Relaxed crystal structures

SrSF (Cmce), relaxed in r2SCAN:
{"group": "Cmce", "cell": {"a": 13.185, "b": 6.049, "c": 6.042}, "sites": [["Sr", "8d", 0.149, 0, 0], ["S", "8f", 0, 0.1233, 0.3766], ["F", "8e", 0.25, 0.2573, 0.25]]}

YSF (P213), relaxed in r2SCAN:
{"group": "P2_13", "cell": {"a": 6.096}, "sites": [["Y", "4a", 0.0499, 0.0499, 0.0499], ["S", "4a", 0.3152, 0.3152, 0.3152], ["F", "4a", 0.6686, 0.6686, 0.6686]]}

Pb3S2F2 (I213), relaxed in r2SCAN:
{"group": "I2_13", "cell": {"a": 9.08}, "sites": [["Pb", "12b", 0.4334, 0, 0.25], ["S", "8a", 0.3171, 0.3171, 0.3171], ["F", "8a", 0.0195, 0.0195, 0.0195]]}

Sr3S2F2 (I213), relaxed in r2SCAN:
{"group": "I2_13", "cell": {"a": 9.046}, "sites": [["Sr", "12b", 0.4271, 0, 0.25], ["S", "8a", 0.2929, 0.2929, 0.2929], ["F", "8a", 0.0093, 0.0093, 0.0093]]}

Na3SF (Im-3), relaxed in r2SCAN:
{"group": "Im-3", "cell": {"a": 8.767}, "sites": [["Na", "24g", 0, 0.2717, 0.2262], ["S", "2a", 0, 0, 0], ["S", "6b", 0, 0.5, 0.5], ["F", "8c", 0.25, 0.25, 0.25]]}

Th2S3F2 (Ia-3d), relaxed in r2SCAN:
{"group": "Ia-3d", "cell": {"a": 10.549}, "sites": [["Th", "16a", 0, 0, 0], ["S", "24d", 0.375, 0, 0.25], ["F", "16b", 0.125, 0.125, 0.125]]}

Bi4S3F6 (I-43d), relaxed in r2SCAN:
{"group": "I-43d", "cell": {"a": 10.249}, "sites": [["Bi", "16c", 0.0567, 0.0567, 0.0567], ["S", "12b", 0.875, 0, 0.25], ["F", "24d", 0.1668, 0, 0.25]]}

BaSF (Cmce), relaxed in r2SCAN:
{"group": "Cmce", "cell": {"a": 14.126, "b": 6.365, "c": 6.356}, "sites": [["Ba", "8d", 0.1469, 0, 0], ["S", "8f", 0, 0.1174, 0.3826], ["F", "8e", 0.25, 0.2545, 0.25]]}

CaSF (Cmce), relaxed in r2SCAN:
{"group": "Cmce", "cell": {"a": 12.378, "b": 5.777, "c": 5.764}, "sites": [["Ca", "8d", 0.1505, 0, 0], ["S", "8f", 0, 0.1282, 0.3714], ["F", "8e", 0.25, 0.2637, 0.25]]}

SrCuSF (P4/nmm), relaxed in r2SCAN:
{"group": "P4/nmm", "origin": 2, "cell": {"a": 3.934, "c": 8.65}, "sites": [["Sr", "2c", 0.25, 0.25, 0.1693], ["Cu", "2b", 0.75, 0.25, 0.5], ["S", "2c", 0.25, 0.25, 0.6605], ["F", "2a", 0.75, 0.25, 0]]}
